Relaxed surfaces of HfOS (P213)

Miller indices refer to the conventional cell with roughly a = 5.7 Å. A slab's termination, or an adsorbate's site, needn't be the most stable one. Unless it was free, the lattice is the bulk crystal's, which may come from another functional.

A (111) slab (16 Hf, 16 O and 16 S atoms), relaxed in r2SCAN with the first 18 atoms held:
48
Lattice="8.0337 0 0 4.0169 6.9574 0 0 0 27.0577" pbc="T T F"
Hf 8.596 1.994 11.636
Hf 5.463 5.473 11.636
Hf 10.042 6.448 11.636
O 0 0 11.749
S 8.034 4.638 11.845
Hf 4.017 2.319 12.555
O 4.782 0.442 12.998
O 2.008 2.596 12.998
O 5.26 3.92 12.998
S 7.381 1.943 14.06
S 10.694 5.421 14.06
S 6.025 6.551 14.06
Hf 9.479 3.154 14.916
Hf 6.025 4.128 14.916
Hf 8.596 6.633 14.916
O 8.034 4.638 15.029
S 4.017 2.319 15.125
Hf 0 0 15.835
S 6.462 3.209 7.404
S 10.057 3.992 7.404
S 7.582 6.714 7.404
S 0 0 8.058
Hf 5.515 0.917 8.459
Hf 2.054 1.723 8.459
Hf 4.482 4.317 8.459
O 4.017 2.319 8.66
Hf 8.034 4.638 9.161
O 8.749 2.72 9.708
O 6.015 4.978 9.708
O 9.338 6.217 9.708
S 2.665 0.778 10.809
S 6.028 1.919 10.809
S 3.358 4.261 10.809
O 6.015 0.221 16.295
O 1.201 1.638 16.295
O 4.835 5.098 16.295
S 6.669 3.015 17.269
S 10.122 4.268 17.269
S 7.31 6.632 17.269
Hf 5.367 0.709 18.21
Hf 1.948 1.955 18.21
Hf 4.736 4.293 18.21
S 0 0 18.497
O 4.017 2.319 18.647
Hf 8.034 4.638 18.976
O 8.943 2.944 19.537
O 6.112 4.698 19.537
O 9.046 6.272 19.537

A (110) slab (12 Hf, 12 O and 12 S atoms), relaxed in r2SCAN:
36
Lattice="5.6807 0 0 0 8.0337 0 0 0 26.3467" pbc="T T F"
S 0.562 1.74 7.446
S 5.4 5.47 7.903
O 3.329 2.91 8.206
Hf 0.936 7.537 8.455
Hf 1.82 4.025 8.75
O 2.446 6.057 8.765
O 5.022 0.016 9.479
Hf 4.599 2.097 9.452
O 0.521 3.264 10.123
S 2.365 0.644 10.217
Hf 3.84 6.535 10.172
S 3.285 4.044 10.851
S 0.472 6.028 11.472
S 5.209 1.376 12.162
Hf 1.012 3.441 12.16
O 3.366 6.796 12.182
Hf 1.801 0.009 12.752
O 2.298 2 12.947
O 5.139 4.025 13.399
Hf 4.642 6.016 13.595
Hf 3.852 2.585 14.187
S 2.369 4.65 14.185
O 0.526 7.263 14.165
S 3.312 8.031 14.875
S 0.445 1.982 15.495
S 5.206 5.381 16.13
O 3.361 2.761 16.223
Hf 1 7.524 16.175
Hf 1.758 3.928 16.895
O 2.182 6.009 16.868
Hf 4.66 2 17.597
O 5.286 8.002 17.582
Hf 3.776 6.522 17.891
O 0.489 3.116 18.141
S 2.56 0.556 18.444
S 3.402 4.285 18.901

A (221) slab (24 Hf, 24 O and 24 S atoms), relaxed in r2SCAN with the first 27 atoms held:
72
Lattice="8.0337 0 0 4.0169 12.0506 0 0 0 27.0029" pbc="T T F"
O 2.008 5.26 11.342
S 4.017 0.217 11.57
S 10.694 8.268 11.595
O 4.782 3.188 11.929
Hf 8.596 9.667 12.089
S 7.381 4.921 12.541
O 8.034 7.779 12.741
Hf 6.025 7.257 12.771
Hf 4.017 10.23 12.885
O 5.26 11.891 12.875
Hf 9.479 6.32 13.036
S 2.008 2.661 13.181
O 10.042 10.616 13.236
S 6.678 1.574 13.488
S 4.017 5.573 13.464
O 4.782 8.544 13.822
Hf 4.58 2.972 13.983
S 7.381 10.277 14.435
O 4.017 1.084 14.634
Hf 2.008 0.563 14.664
Hf 8.034 3.535 14.778
O 9.277 5.196 14.769
Hf 9.479 11.675 14.929
O 6.025 3.922 15.13
S 10.042 8.017 15.074
S 6.678 6.929 15.382
S 4.017 10.929 15.357
S 10.339 10.397 7.488
S 6.57 9.599 7.691
S 3.588 6.305 8.57
Hf 4.564 10.719 8.584
O 5.178 0.971 9.081
S 8.142 6.73 9.15
Hf 10.14 8.449 9.112
Hf 8.043 11.48 9.171
O 2.002 0.008 9.336
S 6.084 4.02 9.337
Hf 5.626 7.563 9.305
O 4.116 8.965 9.267
S 2.528 3.047 9.582
O 8.815 9.787 10.038
Hf 8.519 4.308 10.298
Hf 5.934 1.894 10.702
S 11.428 11.6 10.673
O 7.982 2.373 10.785
Hf 4.01 4.819 10.907
O 5.317 6.523 10.998
Hf 1.465 1.022 11.109
S 6.072 9.359 11.278
O 0.828 1.894 15.709
Hf 4.544 8.284 15.881
S 3.323 3.594 16.26
Hf 9.976 5.988 16.543
O 9.292 10.585 16.713
S 6.126 1.376 16.841
Hf 5.394 4.893 16.833
O 3.997 6.467 16.798
Hf 8.093 8.865 16.811
O 6.009 9.232 16.937
S 2.729 0.238 17.145
S 8.045 4.274 17.342
O 8.895 7.239 17.575
Hf 0.8 1.772 17.783
Hf 4.134 2.205 18.446
Hf 5.521 10.471 18.407
Hf 10.103 11.476 18.402
O 5.109 3.935 18.516
S 3.444 9.179 18.541
O 0.099 0.057 18.671
O 2.212 2.421 18.966
S 7.736 9.812 19.25
O 5.047 0.732 19.433

A (210) slab (20 Hf, 20 O and 20 S atoms), relaxed in r2SCAN:
60
Lattice="5.6807 0 0 0 12.7024 0 0 0 27.2187" pbc="T T F"
S 2.9 4.102 7.515
O 3.176 10.913 7.636
O 4.766 7.967 7.658
S 5.65 0.897 8.032
Hf 3.821 6.308 8.303
Hf 4.343 9.607 8.63
Hf 1.889 11.972 8.642
S 2.184 8.131 8.806
Hf 1.312 2.77 8.989
O 2.653 1.157 9.158
S 0.375 5.349 9.157
O 0.473 10.662 9.36
O 3.336 5.803 10.189
O 5.277 2.827 10.295
S 3.298 11.247 10.55
Hf 4.075 1.232 10.602
S 5.137 8.276 10.859
Hf 1.776 6.855 11.018
Hf 4.684 4.613 11.197
S 2.466 3.141 11.289
Hf 0.976 10.252 11.414
S 0.57 0.196 11.659
O 2.242 8.69 11.837
O 0.537 5.602 12.105
O 3.498 0.771 12.593
O 5.186 10.416 12.863
S 3.283 6.165 13.01
Hf 3.86 8.81 13.145
S 5.27 3.15 13.399
Hf 1.903 1.722 13.525
Hf 4.743 12.251 13.694
S 2.429 10.823 13.819
Hf 1.02 5.162 14.073
S 0.443 7.808 14.209
O 2.346 3.557 14.356
O 0.657 0.5 14.626
O 3.377 8.371 15.113
O 5.082 5.283 15.381
S 3.41 1.074 15.56
Hf 3.816 3.721 15.805
S 5.306 10.832 15.929
Hf 1.844 9.36 16.022
Hf 4.616 7.118 16.2
S 2.297 5.697 16.36
Hf 1.235 0.038 16.617
S 0.458 2.726 16.669
O 2.437 11.146 16.924
O 0.495 8.169 17.03
O 3.313 3.311 17.859
O 5.494 0.113 18.061
S 3.216 8.624 18.061
Hf 4.152 11.203 18.23
S 5.024 5.842 18.413
Hf 4.73 2.001 18.576
Hf 1.503 4.366 18.589
Hf 0.981 7.664 18.916
S 2.81 0.373 19.187
O 0.335 3.06 19.582
O 1.926 6.006 19.561
S 0.06 9.871 19.704
